Relaxed structures from a DFT study of these cases:
- MoOCl4 adsorbed on a full inhibitor layer of butanal (bound by butanal → C4H7O* + ½ H2; 5.9 per nm²) on bare Mo(110)
- the reaction MoOCl4 → MoCl4* + O* at a full inhibitor layer of butanal (bound by butanal → C4H7O* + ½ H2; 5.9 per nm²) on bare Mo(110)
- the reaction MoOCl4 → MoOCl3* + Cl* at a full inhibitor layer of butanal (bound by butanal → C4H7O* + ½ H2; 5.9 per nm²) on bare Mo(110)
- the reaction [C4H7O]* + MoOCl4 → Cl* + [C4H7O]MoOCl3* at a full inhibitor layer of butanal (bound by butanal → C4H7O* + ½ H2; 5.9 per nm²) on bare Mo(110)
- MoOCl4 adsorbed on a full inhibitor layer of butanal (bound by butanal → C4H7O* + ½ H2; 5.9 per nm²), less one molecule per cell, on bare Mo(110)
- the reaction MoOCl4 → MoOCl3* + Cl* at a full inhibitor layer of butanal (bound by butanal → C4H7O* + ½ H2; 5.9 per nm²), less one molecule per cell, on bare Mo(110)
- the reaction MoOCl4 → MoOCl4* (between the inhibitors) at a full inhibitor layer of butanal (bound by butanal → C4H7O* + ½ H2; 5.9 per nm²), less one molecule per cell, on bare Mo(110)

They can include metastable forms and reference structures, such as a clean host or a free molecule. Learned potentials proposed many of the starting structures, and made any amorphous part.

A slab (C36H63Mo88O9), relaxed in r2SCAN+rVV10 with the first 44 atoms held:
196
Lattice="12.9631 0 0 -6.1003 11.8623 0 0 0 27.5" pbc="T T F"
Mo 6.482 0 6
Mo 9.15 0.539 6
Mo 11.819 1.078 6
Mo 1.525 1.618 6
Mo 4.194 2.157 6
Mo 6.863 2.696 6
Mo 9.532 3.235 6
Mo -0.762 3.774 6
Mo 1.906 4.314 6
Mo 4.575 4.853 6
Mo 7.244 5.392 6
Mo -3.05 5.931 6
Mo -0.381 6.47 6
Mo 2.288 7.01 6
Mo 4.957 7.549 6
Mo 7.625 8.088 6
Mo -2.669 8.627 6
Mo 0 9.166 6
Mo 2.669 9.706 6
Mo 5.338 10.245 6
Mo -4.957 10.784 6
Mo -2.288 11.323 6
Mo 0 0 8.223
Mo 2.669 0.539 8.223
Mo 5.338 1.078 8.223
Mo 8.007 1.618 8.223
Mo 10.676 2.157 8.223
Mo 0.381 2.696 8.223
Mo 3.05 3.235 8.223
Mo 5.719 3.774 8.223
Mo 8.388 4.314 8.223
Mo -1.906 4.853 8.223
Mo 0.763 5.392 8.223
Mo 3.431 5.931 8.223
Mo 6.1 6.47 8.223
Mo 8.769 7.01 8.223
Mo -1.525 7.549 8.223
Mo 1.144 8.088 8.223
Mo 3.813 8.627 8.223
Mo 6.482 9.166 8.223
Mo -3.813 9.706 8.223
Mo -1.144 10.245 8.223
Mo 1.525 10.784 8.223
Mo 4.194 11.323 8.223
Mo 4.165 2.163 10.394
Mo 9.553 3.241 10.415
Mo 1.874 4.291 10.433
Mo 4.587 4.853 10.428
Mo 2.29 7.013 10.438
Mo 7.635 8.102 10.446
Mo -0.001 9.189 10.444
Mo -4.947 10.78 10.426
Mo -2.317 11.326 10.446
Mo 9.121 0.531 10.508
Mo 11.809 1.053 10.458
Mo 1.517 1.595 10.456
Mo 6.886 2.705 10.474
Mo -0.758 3.774 10.487
Mo 7.242 5.384 10.46
Mo 9.914 5.921 10.473
Mo -0.386 6.463 10.518
Mo 4.98 7.563 10.486
Mo -2.634 8.635 10.474
Mo 2.681 9.726 10.462
Mo 5.327 10.246 10.451
Mo 0.354 11.855 10.472
Mo 5.338 1.067 12.536
Mo 10.667 2.172 12.545
Mo 5.595 3.788 12.528
Mo 3.383 5.849 12.477
Mo 8.705 7.016 12.507
Mo 12.911 0.043 12.64
Mo 2.629 0.519 12.594
Mo 7.896 1.753 12.639
Mo 3.128 3.199 12.575
Mo 1.154 7.998 12.646
Mo 3.825 8.613 12.627
Mo 6.559 9.127 12.639
Mo 0.34 2.662 12.657
Mo 8.488 4.291 12.72
Mo 0.872 5.352 12.694
Mo 6.258 6.466 12.73
Mo -1.435 7.531 12.674
Mo -3.78 9.744 12.672
Mo -1.138 10.202 12.708
Mo 1.635 10.69 12.701
Mo -1.983 4.844 12.782
Mo 4.241 11.38 12.816
O 6.864 0.375 13.998
O 3.892 7.083 14.106
O 3.223 1.878 14.234
O -0.165 4.194 14.184
O -3.785 8.25 14.168
O 10.473 1.08 14.34
O 5.987 4.936 14.253
O -1.817 6.341 14.391
C 2.693 7.73 14.445
O 2.953 10.625 14.422
C -0.512 11.737 14.418
C 8.018 8.915 14.536
C 11.571 0.303 14.619
C 7.297 4.676 14.627
H 1.878 5.827 14.586
C 1.505 6.891 14.586
C -0.051 0.913 14.696
H 6.913 2.606 14.688
C 7.764 3.303 14.707
C 6.78 8.126 14.661
H 7.054 7.07 14.834
C -0.579 10.367 14.872
H 5.026 0.623 14.991
H -0.13 1.976 14.955
H 9.289 5.973 15.146
H 0.396 9.95 15.126
H 2.843 8.493 15.207
H -4.725 9.628 15.324
H 7.635 5.34 15.424
C -2.693 6.337 15.427
H 5.246 11.425 15.39
H 1.854 0.145 15.459
C 3.045 2.343 15.494
C 0.127 4.159 15.526
H 5.483 9.603 15.498
H -5.63 10.966 15.605
C 0.789 0.135 15.709
H 8.18 0.144 15.694
H 9.306 2.182 15.742
H 1.16 4.417 15.746
H 4.935 7.963 15.707
C 5.819 8.595 15.746
H -2.504 10.722 15.741
C 2.716 11.126 15.662
H 2.012 2.373 15.831
H 5.06 2.738 15.905
C 8.674 3.055 15.9
H -0.122 6.471 15.872
C 0.724 7.145 15.861
H 0.305 8.153 15.851
H -1.951 9.075 15.928
H 9.343 3.914 16.007
C -1.615 10.115 15.953
H -1.731 3.523 16.239
C 4.04 2.759 16.281
C -0.716 3.806 16.494
C -2.477 6.701 16.692
H 3.835 9.725 16.752
C 3.199 10.602 16.792
H -1.517 7.077 17.023
H 7.183 2.029 17.092
H 2.049 5.963 17.121
C 1.562 6.943 17.123
C 0.586 0.517 17.17
C 7.854 2.889 17.177
H 8.421 6.624 17.186
H 2.348 7.696 17.216
C 6.374 8.573 17.168
H 7.306 9.131 17.259
C -1.056 10.467 17.331
H 12.484 0.561 17.416
H 1.029 1.483 17.407
H 7.235 3.771 17.37
H -0.699 11.501 17.354
H 6.563 7.549 17.498
H -0.208 9.821 17.575
C 3.818 3.252 17.673
C 9.382 6.669 17.704
H 2.754 3.463 17.817
H 4.346 4.204 17.812
H -5.048 11.636 17.824
C -0.296 3.744 17.93
H 5.658 9.015 17.868
H 8.495 2.725 18.047
H 0.748 4.06 18.013
H 0.939 7.005 18.021
H 8.242 0.077 18.065
H -3.592 8.81 18.058
H -1.805 10.352 18.118
C 2.934 11.189 18.142
H -0.331 2.703 18.264
H 9.436 5.764 18.321
H 3.828 11.724 18.493
H 3.728 1.32 18.65
H 5.341 2.03 18.635
C -3.538 7.881 18.63
C 4.279 2.258 18.742
H -1.119 5.618 18.682
H 10.768 4.232 18.851
C -1.153 4.552 18.901
H 1.65 9.608 18.902
H -2.602 7.899 19.195
C 2.563 10.134 19.184
H 8.6 7.871 19.345
H 3.357 9.389 19.28
H 4.119 2.655 19.746
H -0.805 4.398 19.924
H 2.408 10.585 20.165

A slab (C36Cl4H63Mo89O10), relaxed in r2SCAN+rVV10 with the first 44 atoms held:
202
Lattice="12.9631 0 0 -6.1003 11.8623 0 0 0 30" pbc="T T F"
Mo 6.482 0 6
Mo 9.15 0.539 6
Mo 11.819 1.078 6
Mo 1.525 1.618 6
Mo 4.194 2.157 6
Mo 6.863 2.696 6
Mo 9.532 3.235 6
Mo -0.762 3.774 6
Mo 1.906 4.314 6
Mo 4.575 4.853 6
Mo 7.244 5.392 6
Mo -3.05 5.931 6
Mo -0.381 6.47 6
Mo 2.288 7.01 6
Mo 4.957 7.549 6
Mo 7.625 8.088 6
Mo -2.669 8.627 6
Mo 0 9.166 6
Mo 2.669 9.706 6
Mo 5.338 10.245 6
Mo -4.957 10.784 6
Mo -2.288 11.323 6
Mo 0 0 8.223
Mo 2.669 0.539 8.223
Mo 5.338 1.078 8.223
Mo 8.007 1.618 8.223
Mo 10.676 2.157 8.223
Mo 0.381 2.696 8.223
Mo 3.05 3.235 8.223
Mo 5.719 3.774 8.223
Mo 8.388 4.314 8.223
Mo -1.906 4.853 8.223
Mo 0.763 5.392 8.223
Mo 3.431 5.931 8.223
Mo 6.1 6.47 8.223
Mo 8.769 7.01 8.223
Mo -1.525 7.549 8.223
Mo 1.144 8.088 8.223
Mo 3.813 8.627 8.223
Mo 6.482 9.166 8.223
Mo -3.813 9.706 8.223
Mo -1.144 10.245 8.223
Mo 1.525 10.784 8.223
Mo 4.194 11.323 8.223
Mo 11.809 1.081 10.446
Mo 1.527 1.588 10.449
Mo 9.564 3.264 10.431
Mo 1.898 4.301 10.444
Mo 7.214 5.38 10.44
Mo 2.287 7.031 10.414
Mo 7.633 8.097 10.439
Mo -2.656 8.62 10.445
Mo -0.005 9.169 10.407
Mo 2.676 9.725 10.434
Mo 5.326 10.26 10.428
Mo -4.955 10.78 10.408
Mo 6.475 0.001 10.464
Mo 9.116 0.54 10.477
Mo 4.206 2.171 10.505
Mo 6.869 2.716 10.519
Mo -0.736 3.772 10.471
Mo 4.579 4.828 10.486
Mo 9.917 5.908 10.476
Mo -0.396 6.442 10.514
Mo 4.962 7.553 10.461
Mo -2.299 11.318 10.466
Mo 10.695 2.185 12.499
Mo 3.441 5.874 12.532
Mo 8.696 6.977 12.51
Mo 2.604 0.48 12.598
Mo 7.996 1.706 12.583
Mo 3.022 3.108 12.628
Mo 0.832 5.401 12.638
Mo 6.192 6.55 12.631
Mo -1.446 7.551 12.637
Mo 1.162 8.002 12.618
Mo 3.816 8.649 12.61
Mo 6.529 9.177 12.605
Mo -1.148 10.119 12.606
Mo 1.573 10.696 12.642
Mo -0.017 0.075 12.653
Mo 5.354 0.981 12.675
Mo 0.337 2.726 12.666
Mo 8.396 4.292 12.687
Mo -3.81 9.692 12.652
Mo 4.22 11.374 12.733
Mo 5.818 3.84 12.932
Mo -1.906 4.892 12.888
O 7.086 0.405 13.993
O 3.892 7.221 14.092
O -0.068 4.282 14.24
O -3.926 8.269 14.169
O 10.404 0.994 14.254
O 3.257 1.629 14.253
H -0.245 10.264 14.349
O 2.987 10.595 14.305
Cl 3.786 4.429 14.446
O -1.942 6.496 14.419
C 2.676 7.809 14.442
C 11.517 0.232 14.519
C 7.877 8.906 14.545
C 1.501 6.961 14.595
C 6.641 8.136 14.636
C -0.957 11.155 14.621
C 8.642 3.131 14.714
H 6.884 7.043 14.737
C 5.946 0.433 14.761
C -0.145 0.838 14.78
C 7.612 4.108 14.812
H 1.811 5.922 14.763
H 8.278 2.106 14.859
H 10.817 3.183 14.893
H -0.255 1.907 15.018
O 6.314 3.786 15.111
H 7.906 5.083 15.191
H 2.816 8.581 15.192
H 5.205 11.261 15.18
H -4.883 9.645 15.31
H 9.253 6.253 15.438
H -2.401 9.789 15.392
H 5.96 1.173 15.546
C 2.79 1.927 15.495
H 1.729 2.135 15.52
C 9.914 3.404 15.48
C -2.712 6.669 15.534
H 0.192 8.39 15.532
H 1.456 4.054 15.621
C 0.391 4.25 15.553
H 5.288 9.546 15.553
C 2.929 10.855 15.64
H -2.802 11.481 15.632
H 9.937 4.47 15.695
C 0.614 7.402 15.738
C -1.983 10.766 15.655
H -0.226 6.725 15.768
H 4.86 7.878 15.787
C 5.702 8.559 15.769
H 7.083 10.883 15.797
C 0.476 0.064 15.946
H 1.56 0.113 15.968
H 1.045 10.067 16.029
H 3.804 11.335 16.057
H -1.393 4.721 16.514
C 1.931 10.516 16.458
H 9.703 1.593 16.624
H 4.57 1.788 16.598
C 3.509 1.999 16.616
C -0.357 4.449 16.634
C -2.406 7.25 16.699
C 9.991 2.629 16.792
H -1.451 7.722 16.878
C 1.342 7.372 17.075
H 2.23 8.003 17.079
C -1.395 10.709 17.063
H 11.003 2.64 17.194
Cl 4.392 5.619 17.155
C 6.325 8.546 17.16
H -0.72 9.86 17.181
H 11.793 0.273 17.344
C -0.1 0.48 17.295
H 1.672 6.361 17.303
H 7.189 9.205 17.253
H -0.839 11.616 17.298
Mo 6.172 4.118 17.366
H 8.585 7.024 17.438
H 6.633 7.536 17.43
H 0.03 1.547 17.467
H 9.317 3.051 17.536
O 7.543 5.038 17.46
Cl 6.873 1.896 17.58
H 1.813 2.417 17.794
C -3.386 7.221 17.833
H -2.185 10.603 17.8
C 2.887 2.311 17.937
H 0.691 7.71 17.886
H 5.584 8.858 17.9
C 1.958 10.659 17.948
C 0.127 4.342 18.05
H 1.194 4.565 18.117
H -3.738 9.344 18.13
H -5.718 11.803 18.113
H 9.56 0.335 18.266
H 3.245 3.281 18.296
H 4.105 10.548 18.267
H 1.136 11.307 18.264
H 0.024 3.303 18.386
H 1.722 9.681 18.381
H -3.163 6.367 18.483
C 3.254 11.167 18.559
H -0.668 6.25 18.742
C -3.42 8.47 18.702
H 2.728 0.306 18.765
C 3.162 1.274 19.022
C -0.673 5.198 19.025
H -1.712 4.866 19.054
H -2.439 8.689 19.132
H 4.234 1.142 19.176
H -4.125 8.337 19.525
Cl 5.572 3.965 19.606
H 3.186 11.147 19.647
H 2.73 1.599 19.97
H -0.265 5.113 20.033

A slab (C36Cl4H63Mo89O10), relaxed in r2SCAN+rVV10 with the first 44 atoms held:
202
Lattice="12.9631 0 0 -6.1003 11.8623 0 0 0 30" pbc="T T F"
Mo 6.482 0 6
Mo 9.15 0.539 6
Mo 11.819 1.078 6
Mo 1.525 1.618 6
Mo 4.194 2.157 6
Mo 6.863 2.696 6
Mo 9.532 3.235 6
Mo -0.762 3.774 6
Mo 1.906 4.314 6
Mo 4.575 4.853 6
Mo 7.244 5.392 6
Mo -3.05 5.931 6
Mo -0.381 6.47 6
Mo 2.288 7.01 6
Mo 4.957 7.549 6
Mo 7.625 8.088 6
Mo -2.669 8.627 6
Mo 0 9.166 6
Mo 2.669 9.706 6
Mo 5.338 10.245 6
Mo -4.957 10.784 6
Mo -2.288 11.323 6
Mo 0 0 8.223
Mo 2.669 0.539 8.223
Mo 5.338 1.078 8.223
Mo 8.007 1.618 8.223
Mo 10.676 2.157 8.223
Mo 0.381 2.696 8.223
Mo 3.05 3.235 8.223
Mo 5.719 3.774 8.223
Mo 8.388 4.314 8.223
Mo -1.906 4.853 8.223
Mo 0.763 5.392 8.223
Mo 3.431 5.931 8.223
Mo 6.1 6.47 8.223
Mo 8.769 7.01 8.223
Mo -1.525 7.549 8.223
Mo 1.144 8.088 8.223
Mo 3.813 8.627 8.223
Mo 6.482 9.166 8.223
Mo -3.813 9.706 8.223
Mo -1.144 10.245 8.223
Mo 1.525 10.784 8.223
Mo 4.194 11.323 8.223
Mo 11.803 1.071 10.449
Mo 1.516 1.596 10.433
Mo 4.205 2.193 10.431
Mo 9.556 3.245 10.44
Mo 1.896 4.313 10.445
Mo 7.211 5.368 10.448
Mo 2.29 7.021 10.44
Mo 7.644 8.095 10.437
Mo -0.003 9.191 10.438
Mo 2.677 9.707 10.422
Mo 5.328 10.238 10.446
Mo -4.958 10.775 10.395
Mo -2.298 11.343 10.446
Mo 6.46 0.003 10.477
Mo 9.103 0.527 10.487
Mo 6.879 2.724 10.515
Mo -0.742 3.763 10.466
Mo 4.587 4.84 10.454
Mo 9.923 5.905 10.479
Mo -0.398 6.453 10.513
Mo 4.969 7.556 10.476
Mo -2.634 8.643 10.464
Mo 2.6 0.474 12.541
Mo 10.69 2.187 12.518
Mo 8.744 6.977 12.484
Mo 5.241 1.257 12.608
Mo 7.905 1.636 12.613
Mo 3.051 3.158 12.552
Mo 3.514 5.873 12.551
Mo 6.2 6.534 12.619
Mo 1.134 7.941 12.616
Mo 6.605 9.152 12.616
Mo -3.759 9.741 12.637
Mo 1.651 10.625 12.647
Mo -0.003 0.05 12.658
Mo 0.331 2.693 12.654
Mo 8.427 4.277 12.692
Mo 0.813 5.358 12.662
Mo -1.437 7.536 12.674
Mo 3.745 8.666 12.692
Mo -1.074 10.247 12.676
Mo 4.245 11.36 12.703
Mo -1.896 4.876 12.819
Mo 5.836 3.94 13.045
O 7.163 0.255 14.031
O 3.49 1.588 14.073
O -3.74 8.263 14.105
O 10.383 0.948 14.231
O 3.834 7.234 14.164
O 0.002 4.157 14.267
O 3.142 10.378 14.285
C -0.256 11.74 14.344
O -1.855 6.354 14.421
Cl 3.786 4.378 14.484
C 2.568 7.729 14.461
C 8.032 8.868 14.494
C 11.478 0.182 14.552
C 1.444 6.816 14.572
C 6.831 8.027 14.606
C 8.722 3.114 14.722
H 1.819 5.789 14.697
H 7.118 6.955 14.736
C -0.175 0.77 14.799
H 8.288 2.109 14.826
C 7.751 4.152 14.82
C -0.44 10.402 14.829
H 5.326 0.678 14.883
H 10.896 3.092 14.954
H -0.25 1.833 15.06
O 6.413 3.902 15.094
H 0.501 9.916 15.089
H 2.609 8.495 15.222
H 5.111 11.246 15.24
C 2.97 1.701 15.338
H 1.907 1.891 15.308
H 8.082 5.074 15.285
H 9.258 6.297 15.311
H -4.74 9.58 15.289
H 5.451 9.433 15.414
C 9.99 3.298 15.536
C -2.667 6.544 15.502
H 1.571 3.799 15.573
C 0.514 4.042 15.551
H 0.072 8.113 15.597
C 2.921 10.816 15.58
H 2.402 11.764 15.626
H 5.032 7.773 15.709
C 5.866 8.466 15.702
H -2.001 9.168 15.665
H 7.099 10.774 15.709
H -2.322 10.887 15.743
H 10.042 4.355 15.801
H -0.201 6.417 15.807
C 0.575 7.161 15.76
C -1.531 10.136 15.851
C -5.639 11.812 15.926
H 1.547 0.024 15.959
H 4.687 1.43 16.532
C 3.625 1.633 16.492
H 9.875 1.418 16.617
H -1.212 4.544 16.604
C -0.18 4.231 16.671
C -2.371 7.03 16.712
H 3.804 9.241 16.666
C 3.287 10.191 16.702
C 10.05 2.473 16.819
H -1.375 7.319 17.005
Cl 6.93 1.616 17.055
C 1.357 7.168 17.067
H 2.077 7.982 17.114
C 6.417 8.541 17.123
Cl 4.594 5.454 17.245
H 1.909 6.236 17.193
H 7.318 9.149 17.207
C 12.81 0.265 17.286
H 11.037 2.566 17.272
Mo 6.324 3.881 17.291
H 8.557 6.965 17.277
C -0.953 10.161 17.266
H 5.653 11.857 17.298
H -0.14 9.438 17.351
H -0.095 1.327 17.516
H 9.313 2.81 17.544
H 6.636 7.544 17.504
H -0.544 11.143 17.512
H 1.84 1.925 17.573
O 7.698 4.742 17.628
C -3.469 7.361 17.666
H -3.581 8.456 17.671
C 2.9 1.802 17.786
H 5.666 8.977 17.787
H 0.692 7.286 17.925
H -1.708 9.906 18.012
H 2.472 11.684 17.994
C 0.377 4.068 18.055
H 1.437 4.337 18.081
C 3.09 10.787 18.063
H -5.752 11.575 18.084
H 3.232 2.728 18.268
H 0.341 3.011 18.341
H -3.315 11.563 18.331
H 4.071 11.121 18.43
C 3.11 0.65 18.763
H -0.464 5.896 18.89
H 1.487 9.55 18.863
H 4.163 0.56 19.034
C -0.413 4.832 19.109
C -3.274 6.894 19.102
C 2.515 9.825 19.1
H -1.438 4.459 19.157
H 9.708 5.806 19.159
H 3.103 8.906 19.161
Cl 5.6 3.313 19.422
H -2.342 7.278 19.524
H 2.542 0.821 19.68
H 8.868 7.246 19.73
H 0.037 4.708 20.094
H 2.517 10.291 20.087

A slab (C36H63Mo88O9), relaxed in r2SCAN+rVV10 with the first 44 atoms held:
196
Lattice="12.9631 0 0 -6.1003 11.8623 0 0 0 27.5" pbc="T T F"
Mo 6.482 0 6
Mo 9.15 0.539 6
Mo 11.819 1.078 6
Mo 1.525 1.618 6
Mo 4.194 2.157 6
Mo 6.863 2.696 6
Mo 9.532 3.235 6
Mo -0.762 3.774 6
Mo 1.906 4.314 6
Mo 4.575 4.853 6
Mo 7.244 5.392 6
Mo -3.05 5.931 6
Mo -0.381 6.47 6
Mo 2.288 7.01 6
Mo 4.957 7.549 6
Mo 7.625 8.088 6
Mo -2.669 8.627 6
Mo 0 9.166 6
Mo 2.669 9.706 6
Mo 5.338 10.245 6
Mo -4.957 10.784 6
Mo -2.288 11.323 6
Mo 0 0 8.223
Mo 2.669 0.539 8.223
Mo 5.338 1.078 8.223
Mo 8.007 1.618 8.223
Mo 10.676 2.157 8.223
Mo 0.381 2.696 8.223
Mo 3.05 3.235 8.223
Mo 5.719 3.774 8.223
Mo 8.388 4.314 8.223
Mo -1.906 4.853 8.223
Mo 0.763 5.392 8.223
Mo 3.431 5.931 8.223
Mo 6.1 6.47 8.223
Mo 8.769 7.01 8.223
Mo -1.525 7.549 8.223
Mo 1.144 8.088 8.223
Mo 3.813 8.627 8.223
Mo 6.482 9.166 8.223
Mo -3.813 9.706 8.223
Mo -1.144 10.245 8.223
Mo 1.525 10.784 8.223
Mo 4.194 11.323 8.223
Mo 4.181 2.182 10.438
Mo 9.547 3.245 10.425
Mo 1.869 4.291 10.447
Mo 4.576 4.85 10.414
Mo 7.227 5.385 10.428
Mo 2.286 7.009 10.446
Mo 7.638 8.101 10.439
Mo -0.002 9.182 10.441
Mo 5.326 10.256 10.443
Mo -4.948 10.785 10.426
Mo -2.316 11.33 10.449
Mo 9.117 0.527 10.498
Mo 11.817 1.074 10.473
Mo 1.524 1.603 10.478
Mo 6.884 2.706 10.465
Mo -0.734 3.783 10.486
Mo 9.919 5.909 10.479
Mo -0.381 6.474 10.505
Mo 4.977 7.565 10.47
Mo -2.639 8.637 10.461
Mo 2.678 9.717 10.457
Mo 0.353 11.851 10.47
Mo 10.713 2.237 12.543
Mo 3.417 5.785 12.496
Mo 8.691 6.983 12.485
Mo 2.635 0.506 12.605
Mo 5.322 1.046 12.571
Mo 7.955 1.668 12.567
Mo 3.146 3.184 12.577
Mo -1.973 4.859 12.645
Mo 6.168 6.538 12.633
Mo 1.174 7.962 12.64
Mo 3.837 8.614 12.622
Mo 6.564 9.169 12.627
Mo 12.915 0.045 12.66
Mo 0.336 2.678 12.746
Mo 5.765 3.836 12.668
Mo 8.371 4.259 12.722
Mo -1.428 7.504 12.665
Mo -3.77 9.719 12.667
Mo -1.133 10.175 12.673
Mo 1.635 10.663 12.687
Mo 0.899 5.32 12.785
Mo 4.21 11.388 12.8
O 6.86 0.352 13.993
O 3.939 7.072 14.083
O 3.442 1.801 14.194
O -3.797 8.223 14.151
O 10.397 1.082 14.299
O 0.34 4.057 14.428
O -1.685 6.218 14.363
C 2.743 7.734 14.427
O 2.926 10.599 14.424
C -0.478 11.655 14.42
C 7.999 8.869 14.527
C 11.477 0.291 14.61
O 5.809 3.47 14.631
H 1.959 5.841 14.603
C 1.556 6.89 14.581
C 6.761 8.081 14.624
C -0.144 0.883 14.737
H 7.02 7 14.743
H 7.956 2.067 14.769
C 8.22 3.135 14.754
C 7.055 3.974 14.761
C -0.521 10.275 14.828
H 5.039 0.495 15.014
H -0.224 1.939 15.026
H 9.357 6.033 15.025
H 0.451 9.844 15.064
H 2.907 8.489 15.192
H 10.297 3.394 15.326
H 7.114 4.917 15.312
H -4.76 9.579 15.321
C -2.602 6.308 15.354
H 5.12 11.412 15.37
C 3.149 2.015 15.514
H 5.443 9.535 15.464
H 1.711 0.03 15.551
H 7.152 10.898 15.641
H 2.087 2.084 15.721
C 0.741 4.089 15.725
H 4.936 7.891 15.713
C 5.807 8.54 15.726
H -1.959 8.944 15.745
H -2.437 10.624 15.715
C 2.647 11.049 15.673
H 1.926 11.859 15.724
C 0.638 0.057 15.761
C 9.302 3.422 15.781
H 0.216 8.076 15.781
H 1.795 4.331 15.874
H 0.009 6.361 15.915
C 0.762 7.136 15.85
C -1.577 9.959 15.873
H 5.109 2.132 16.243
H 9.165 4.436 16.15
C 4.053 2.157 16.485
H -1.107 3.646 16.597
C -2.44 6.701 16.619
H 9.523 1.458 16.664
C -0.059 3.87 16.771
H 3.89 9.749 16.76
C 3.17 10.558 16.802
H 8.429 6.644 16.876
C 9.256 2.469 16.969
H -1.479 6.993 17.018
H 2.252 6.222 17.14
C 1.63 7.12 17.107
C 6.366 8.557 17.148
C 0.388 0.469 17.205
H 2.295 7.984 17.154
H 7.284 9.141 17.234
C -1.031 10.138 17.287
H 12.278 0.502 17.42
H 0.793 1.458 17.401
H 8.256 2.445 17.414
H -0.647 11.151 17.433
C 9.31 6.907 17.469
H 6.579 7.547 17.501
H -0.206 9.445 17.472
H 9.957 2.785 17.747
H -3.753 7.982 17.673
H 5.636 8.996 17.835
C 3.686 2.473 17.897
H -5.246 11.627 17.9
H 2.6 2.492 18.001
H 1.015 7.134 18.011
H -1.801 9.954 18.041
H 4.036 3.489 18.13
H 2.021 11.825 18.069
C 0.409 3.955 18.191
H 1.421 4.366 18.219
C 2.845 11.11 18.155
H 3.706 11.686 18.524
H 0.475 2.951 18.628
H 9.299 5.08 18.644
H -0.617 5.797 18.726
H 3.871 0.503 18.786
H 5.366 1.437 18.811
C 9.266 6.16 18.799
C 4.28 1.506 18.919
H 1.583 9.517 18.926
H -1.514 4.336 19.11
C -0.515 4.774 19.085
C 2.502 10.041 19.19
H 8.346 6.397 19.34
H 3.298 9.295 19.263
H -2.857 6.433 19.439
H 4.064 1.831 19.938
H -0.136 4.805 20.109
H 2.368 10.485 20.178
